Relaxed surfaces of Ta7C8 (Fm-3m)

Miller indices refer to the conventional cell with roughly a = 8.8 Å. A slab's termination, or an adsorbate's site, needn't be the most stable one. Unless it was free, the lattice is the bulk crystal's, which may come from another functional.

A (100) slab (24 C and 21 Ta atoms), relaxed in r2SCAN with the first 15 atoms held:
45
Lattice="6.275 0 0 0 6.275 0 0 0 26.0274" pbc="T T F"
Ta 3.137 0 11.887
C 1.593 1.593 11.887
C 4.682 1.593 11.887
Ta 0 3.137 11.887
Ta 3.137 3.137 11.887
C 1.593 4.682 11.887
C 4.682 4.682 11.887
C 0 0 14.14
C 3.137 0 14.106
Ta 1.569 1.569 14.106
Ta 4.706 1.569 14.106
C 0 3.137 14.106
C 3.137 3.137 14.071
Ta 1.569 4.706 14.106
Ta 4.706 4.706 14.106
Ta 0 0 7.502
C 1.515 1.515 7.456
C 4.76 1.515 7.456
C 1.515 4.76 7.456
C 4.76 4.76 7.456
Ta 3.137 0 7.569
Ta 0 3.137 7.569
C 0 0 9.58
C 3.137 0 9.642
C 0 3.137 9.642
Ta 1.579 1.579 9.691
Ta 4.696 1.579 9.691
C 3.137 3.137 9.718
Ta 1.579 4.696 9.691
Ta 4.696 4.696 9.691
Ta 0 0 16.267
Ta 3.137 0 16.297
Ta 0 3.137 16.297
C 1.554 1.554 16.361
C 4.721 1.554 16.361
C 1.554 4.721 16.361
C 4.721 4.721 16.361
Ta 1.593 1.593 18.401
Ta 4.682 1.593 18.401
Ta 1.593 4.682 18.401
Ta 4.682 4.682 18.401
C 3.137 0 18.548
C 0 3.137 18.548
C 0 0 18.609
C 3.137 3.137 18.752
